Relaxed structures: P63/mmc La(0001) on R3m MoS2(0001)

3 cells of La(0001) on 4 of MoS2(0001), with [01-10] along [1-210]; the film is strained by −2.2% and −2.2% in the plane and +3.0% along its normal. The learned potential PET-MAD placed the film on the substrate, for up to three pairs of terminations. DFT then relaxed up to 6 Å on each side of the interface, with the rest of the substrate held and the rest of the film rigid, and the same atoms of each slab alone.

The interface (La12Mo16S32), relaxed in r2SCAN+rVV10:
60
Lattice="6.3551 0 0 -3.1776 5.5037 0 0 0 46.08" pbc="T T F"
S 1.587 0.926 6.609
S 4.764 0.926 6.609
S -0.002 3.678 6.609
S 3.175 3.678 6.609
Mo -0.002 0.008 8.163
Mo 3.175 0.008 8.163
Mo -1.591 2.76 8.163
Mo 1.586 2.76 8.163
S 1.587 0.927 9.717
S 4.764 0.927 9.717
S -0.002 3.679 9.717
S 3.176 3.679 9.717
S 0 0 12.752
S 3.178 0 12.752
S -1.589 2.752 12.752
S 1.589 2.752 12.752
Mo 0 1.835 14.306
Mo 3.178 1.835 14.306
Mo -1.589 4.586 14.306
Mo 1.589 4.586 14.306
S 0 0 15.861
S 3.178 0 15.861
S -1.589 2.752 15.861
S 1.589 2.752 15.861
S 0 1.835 18.955
S 3.178 1.835 18.955
S -1.589 4.586 18.955
S 1.589 4.586 18.955
Mo 1.589 0.917 20.509
Mo 4.766 0.917 20.509
Mo 0 3.669 20.509
Mo 3.178 3.669 20.509
S 0 1.835 22.064
S 3.178 1.835 22.064
S -1.589 4.586 22.064
S 1.589 4.586 22.064
S 1.564 0.918 25.134
S 4.772 0.92 25.118
S 0 3.685 25.102
S 3.177 3.707 25.135
Mo 3.181 0.016 26.661
Mo 6.33 0.026 26.714
Mo -1.584 2.754 26.661
Mo 1.582 2.769 26.657
S 0.006 3.681 28.221
S 1.602 0.948 28.303
S 4.717 0.962 28.314
S 3.186 3.654 28.307
La 6.306 0.048 30.662
La 3.044 1.932 30.826
La -0.146 3.704 31.106
La 4.406 0.275 33.791
La 1.134 1.934 33.858
La -2.107 3.871 33.853
La 1.436 0.223 36.933
La 4.613 2.058 36.933
La 1.436 3.892 36.933
La 3.55 0.223 39.792
La 0.372 2.058 39.792
La 3.55 3.892 39.792

The strained slab of P63/mmc La(0001) alone (La12), relaxed in r2SCAN+rVV10:
12
Lattice="6.3551 0 0 -3.1776 5.5037 0 0 0 22.4" pbc="T T F"
La 2.25 0.885 6.791
La -0.918 2.659 6.756
La 2.314 4.54 6.755
La 0.162 0.928 9.636
La 0.194 4.575 9.581
La 3.369 2.785 9.66
La 2.293 0.895 12.744
La -0.884 2.73 12.744
La 2.293 4.564 12.744
La 4.407 0.895 15.603
La 1.23 2.73 15.603
La -1.948 4.564 15.603
